Relaxed structures from a DFT study of CF4 adsorbed on dried amorphous SiO2, with strained, exposed Si and 1.4 free OH per nm²

They can include metastable forms and reference structures, such as a clean host or a free molecule. Learned potentials proposed many of the starting structures, and made any amorphous part.

A slab (CF4H8O58Si29), relaxed in r2SCAN+rVV10 with the first 34 atoms held:
100
Lattice="12.0481 0 0 -0.1842 12.0409 0 0 0 27" pbc="T T F"
H 6.495 8.504 5
H 1.397 2.37 5.221
H 5.891 4.253 5.189
H 11.44 11.547 5.236
O 0.269 11.591 5.618
O 0.771 2.226 5.933
O 8.161 3.645 6.092
H 10.633 4.226 6.212
Si 6.606 3.958 6.436
Si 6.571 8.685 6.449
Si 0.771 0.764 6.654
O 7.192 10.182 6.744
H 2.94 4.14 6.884
Si 9.444 3.98 7.027
O 5.941 2.668 7.147
O 7.549 7.546 7.092
O 5.076 8.57 7.086
O 2.237 0.405 7.21
O 6.488 5.182 7.481
O 9.145 0.083 7.704
O 11.695 0.874 7.784
O 9.067 5.368 7.81
O 3.884 10.753 7.875
O 9.703 2.679 7.951
Si 7.654 6.183 7.968
Si 7.948 10.878 8
Si 3.326 0.06 8.346
Si 10.2 1.178 8.301
Si 4.285 9.267 8.312
O 8.806 9.659 8.647
O 2.967 8.441 8.835
O 6.863 11.426 9.101
O 5.329 9.28 9.562
O 2.308 11.819 9.685
Si 2.983 4.292 8.354
O 3.071 5.885 8.522
Si 5.342 2.504 8.633
O 4.484 1.142 8.651
O 4.34 3.699 9.007
O 1.751 3.631 9.199
O 6.6 2.631 9.64
O 7.389 6.404 9.55
Si 2.862 7.04 9.603
O 10.458 1.072 9.87
O 1.404 6.795 10.271
Si 9.112 9.526 10.275
O 9.171 3.241 10.545
O 4.096 7.122 10.665
O 10.53 10.161 10.723
Si 7.069 11.621 10.683
Si 7.734 2.518 10.76
Si 1.374 3.319 10.759
O 9.013 7.996 10.783
O 8.114 0.937 10.882
Si 10.461 2.295 10.921
O 11.814 3.156 10.87
Si 7.737 7.008 11.01
Si 5.049 8.419 10.956
O 7.958 10.339 11.085
Si 2.03 0.29 11.163
O 2.094 1.93 11.23
O 6.456 7.872 11.526
O 0.313 11.908 11.496
O 5.788 11.918 11.642
O 1.788 4.626 11.665
Si 1.208 6.163 11.758
O 4.315 9.385 12.014
Si 11.335 10.756 12.009
O 8.07 5.895 12.138
O 7.206 2.99 12.184
O 10.228 1.593 12.338
O 2.824 11.633 12.255
O 11.748 6.102 12.353
O 0.217 9.554 12.569
O 1.944 7.31 12.673
Si 3.608 10.432 13.025
O 10.244 11.325 13.131
Si 9.322 0.522 13.213
F 4.847 5.304 13.179
Si 6.254 0.079 13.277
O 7.687 11.709 13.324
Si 1.201 8.574 13.418
Si 7.521 2.657 13.744
Si 8.258 5.693 13.756
O 2.47 9.555 13.869
O 4.853 11.168 13.865
O 6.245 1.581 13.974
Si 11.409 6.342 13.95
O 9.798 6.147 14.098
O 8.808 1.751 14.224
O 7.846 4.175 14.273
F 3.053 5.003 14.349
C 4.288 5.477 14.37
O 0.098 7.771 14.366
H 7.285 7.585 14.454
O 7.242 6.637 14.588
F 4.259 6.767 14.664
O 0.09 5.243 14.892
H 11.701 4.398 15.012
F 4.987 4.822 15.284

A slab (CF4H8O58Si29), relaxed in r2SCAN+rVV10 with the first 34 atoms held:
100
Lattice="12.0481 0 0 -0.1842 12.0409 0 0 0 27" pbc="T T F"
H 6.495 8.504 5
H 1.397 2.37 5.221
H 5.891 4.253 5.189
H 11.44 11.547 5.236
O 0.269 11.591 5.618
O 0.771 2.226 5.933
O 8.161 3.645 6.092
H 10.633 4.226 6.212
Si 6.606 3.958 6.436
Si 6.571 8.685 6.449
Si 0.771 0.764 6.654
O 7.192 10.182 6.744
H 2.94 4.14 6.884
Si 9.444 3.98 7.027
O 5.941 2.668 7.147
O 7.549 7.546 7.092
O 5.076 8.57 7.086
O 2.237 0.405 7.21
O 6.488 5.182 7.481
O 9.145 0.083 7.704
O 11.695 0.874 7.784
O 9.067 5.368 7.81
O 3.884 10.753 7.875
O 9.703 2.679 7.951
Si 7.654 6.183 7.968
Si 7.948 10.878 8
Si 3.326 0.06 8.346
Si 10.2 1.178 8.301
Si 4.285 9.267 8.312
O 8.806 9.659 8.647
O 2.967 8.441 8.835
O 6.863 11.426 9.101
O 5.329 9.28 9.562
O 2.308 11.819 9.685
Si 2.975 4.293 8.354
O 3.056 5.885 8.526
Si 5.34 2.508 8.635
O 4.483 1.144 8.652
O 4.332 3.7 9.005
O 1.741 3.632 9.199
O 7.393 6.402 9.552
Si 2.855 7.043 9.605
O 6.589 2.652 9.651
O 10.469 1.079 9.869
O 1.397 6.808 10.279
Si 9.109 9.524 10.278
O 9.169 3.247 10.546
O 4.09 7.122 10.666
O 10.526 10.162 10.731
Si 7.073 11.624 10.681
O 8.118 0.939 10.846
Si 7.733 2.517 10.759
Si 1.369 3.321 10.759
O 9.012 7.993 10.785
Si 10.456 2.298 10.922
O 11.81 3.162 10.883
Si 7.738 7.003 11.015
Si 5.049 8.417 10.953
O 7.954 10.336 11.083
Si 2.032 0.292 11.162
O 2.091 1.933 11.229
O 6.446 7.854 11.525
O 0.317 11.908 11.496
O 5.799 11.928 11.648
O 1.787 4.633 11.663
Si 1.206 6.171 11.763
O 4.318 9.387 12.011
Si 11.343 10.753 12.011
O 8.066 5.878 12.137
O 7.218 2.958 12.2
O 10.216 1.59 12.334
O 2.83 11.639 12.255
O 11.749 6.111 12.364
O 0.233 9.55 12.558
O 1.953 7.305 12.687
Si 3.617 10.438 13.023
F 4.087 3.458 13.088
O 10.272 11.327 13.148
Si 9.344 0.515 13.233
Si 6.273 0.074 13.283
F 4.73 5.516 13.27
O 7.708 11.714 13.31
Si 1.21 8.578 13.42
Si 7.552 2.639 13.761
Si 8.277 5.697 13.757
C 4.181 4.482 13.911
O 2.48 9.558 13.869
O 4.862 11.171 13.865
O 6.276 1.565 14.004
Si 11.416 6.352 13.963
O 9.81 6.135 14.114
O 8.839 1.739 14.254
O 7.866 4.168 14.268
F 2.991 4.824 14.359
O 0.106 7.782 14.372
H 6.417 6.707 14.463
O 7.368 6.753 14.577
F 4.96 4.16 14.939
O 0.109 5.256 14.901
H 11.707 4.421 15.042

A slab (CF4H8O58Si29), relaxed in r2SCAN+rVV10 with the first 34 atoms held:
100
Lattice="12.0481 0 0 -0.1842 12.0409 0 0 0 27" pbc="T T F"
H 6.495 8.504 5
H 1.397 2.37 5.221
H 5.891 4.253 5.189
H 11.44 11.547 5.236
O 0.269 11.591 5.618
O 0.771 2.226 5.933
O 8.161 3.645 6.092
H 10.633 4.226 6.212
Si 6.606 3.958 6.436
Si 6.571 8.685 6.449
Si 0.771 0.764 6.654
O 7.192 10.182 6.744
H 2.94 4.14 6.884
Si 9.444 3.98 7.027
O 5.941 2.668 7.147
O 7.549 7.546 7.092
O 5.076 8.57 7.086
O 2.237 0.405 7.21
O 6.488 5.182 7.481
O 9.145 0.083 7.704
O 11.695 0.874 7.784
O 9.067 5.368 7.81
O 3.884 10.753 7.875
O 9.703 2.679 7.951
Si 7.654 6.183 7.968
Si 7.948 10.878 8
Si 3.326 0.06 8.346
Si 10.2 1.178 8.301
Si 4.285 9.267 8.312
O 8.806 9.659 8.647
O 2.967 8.441 8.835
O 6.863 11.426 9.101
O 5.329 9.28 9.562
O 2.308 11.819 9.685
Si 2.976 4.297 8.355
O 3.061 5.889 8.526
Si 5.338 2.508 8.633
O 4.482 1.144 8.651
O 4.333 3.701 9.004
O 1.744 3.643 9.206
O 6.588 2.647 9.647
O 7.396 6.403 9.553
Si 2.857 7.043 9.608
O 10.467 1.084 9.871
O 1.401 6.803 10.284
Si 9.109 9.524 10.278
O 9.165 3.253 10.531
O 4.09 7.124 10.671
O 10.526 10.163 10.722
Si 7.072 11.623 10.681
O 8.119 0.939 10.848
Si 7.734 2.517 10.752
Si 1.37 3.328 10.765
O 9.013 7.993 10.789
Si 10.454 2.311 10.916
O 11.809 3.17 10.877
Si 7.736 7.007 11.017
Si 5.048 8.421 10.955
O 7.954 10.336 11.084
Si 2.031 0.297 11.16
O 2.092 1.938 11.229
O 6.447 7.863 11.523
O 0.314 11.917 11.484
O 5.793 11.924 11.641
O 1.782 4.632 11.681
Si 1.2 6.17 11.77
O 4.309 9.389 12.01
Si 11.338 10.766 11.999
O 8.058 5.884 12.145
O 7.221 2.963 12.191
O 10.204 1.626 12.338
O 2.822 11.64 12.256
O 11.736 6.115 12.357
O 0.222 9.564 12.56
O 1.936 7.308 12.697
Si 3.607 10.437 13.024
O 10.268 11.358 13.122
Si 9.335 0.535 13.225
Si 6.261 0.074 13.276
O 7.7 11.726 13.302
Si 1.192 8.585 13.421
Si 7.529 2.638 13.754
Si 8.258 5.685 13.763
O 2.467 9.561 13.87
O 4.853 11.17 13.862
O 6.25 1.57 13.989
Si 11.4 6.355 13.955
O 9.794 6.118 14.116
F 8.955 9.041 14.184
O 8.818 1.748 14.254
O 7.814 4.165 14.279
O 0.074 7.794 14.366
O 7.334 6.723 14.592
H 6.406 6.51 14.701
O 0.114 5.27 14.89
H 11.739 4.418 15.014
C 8.562 9.407 15.391
F 7.247 9.55 15.415
F 9.126 10.574 15.704
F 8.934 8.505 16.279

A slab (CF4H8O58Si29), relaxed in r2SCAN+rVV10 with the first 34 atoms held:
100
Lattice="12.0481 0 0 -0.1842 12.0409 0 0 0 27" pbc="T T F"
H 6.495 8.504 5
H 1.397 2.37 5.221
H 5.891 4.253 5.189
H 11.44 11.547 5.236
O 0.269 11.591 5.618
O 0.771 2.226 5.933
O 8.161 3.645 6.092
H 10.633 4.226 6.212
Si 6.606 3.958 6.436
Si 6.571 8.685 6.449
Si 0.771 0.764 6.654
O 7.192 10.182 6.744
H 2.94 4.14 6.884
Si 9.444 3.98 7.027
O 5.941 2.668 7.147
O 7.549 7.546 7.092
O 5.076 8.57 7.086
O 2.237 0.405 7.21
O 6.488 5.182 7.481
O 9.145 0.083 7.704
O 11.695 0.874 7.784
O 9.067 5.368 7.81
O 3.884 10.753 7.875
O 9.703 2.679 7.951
Si 7.654 6.183 7.968
Si 7.948 10.878 8
Si 3.326 0.06 8.346
Si 10.2 1.178 8.301
Si 4.285 9.267 8.312
O 8.806 9.659 8.647
O 2.967 8.441 8.835
O 6.863 11.426 9.101
O 5.329 9.28 9.562
O 2.308 11.819 9.685
Si 2.982 4.291 8.353
O 3.072 5.884 8.52
Si 5.342 2.504 8.633
O 4.484 1.141 8.651
O 4.338 3.697 9.007
O 1.748 3.631 9.195
O 6.598 2.636 9.639
O 7.394 6.402 9.553
Si 2.861 7.039 9.599
O 10.462 1.077 9.87
O 1.4 6.797 10.26
Si 9.107 9.526 10.279
O 9.169 3.245 10.54
O 4.09 7.121 10.667
O 10.522 10.164 10.729
Si 7.067 11.622 10.683
Si 7.734 2.517 10.756
Si 1.372 3.32 10.755
O 9.011 7.995 10.785
O 8.116 0.937 10.87
Si 10.458 2.301 10.92
O 11.812 3.162 10.872
Si 7.739 7.004 11.017
Si 5.048 8.417 10.954
O 7.949 10.336 11.085
Si 2.026 0.29 11.161
O 2.09 1.931 11.228
O 6.445 7.854 11.528
O 0.309 11.909 11.495
O 5.787 11.924 11.641
O 1.79 4.629 11.658
Si 1.205 6.165 11.744
O 4.314 9.386 12.011
Si 11.328 10.762 12.013
O 8.068 5.886 12.145
O 7.205 2.983 12.182
O 10.22 1.605 12.339
O 11.745 6.106 12.335
O 2.819 11.632 12.255
O 0.211 9.56 12.576
O 1.938 7.311 12.666
Si 3.607 10.432 13.023
O 10.246 11.34 13.137
Si 9.321 0.534 13.22
Si 6.253 0.082 13.276
O 7.687 11.725 13.317
Si 1.194 8.575 13.415
Si 7.513 2.661 13.746
Si 8.288 5.698 13.764
Si 11.438 6.317 13.943
O 2.47 9.55 13.866
O 4.848 11.172 13.863
O 6.239 1.583 13.977
F 3.384 5.064 14.094
O 9.845 6.044 14.118
F 4.548 6.888 14.074
O 8.805 1.766 14.229
O 7.797 4.188 14.274
H 6.528 6.926 14.404
O 0.097 7.76 14.362
O 7.46 6.807 14.592
O 0.189 5.23 14.845
C 3.881 6.02 14.849
H 11.827 4.37 14.96
F 2.918 6.661 15.48
F 4.727 5.503 15.726
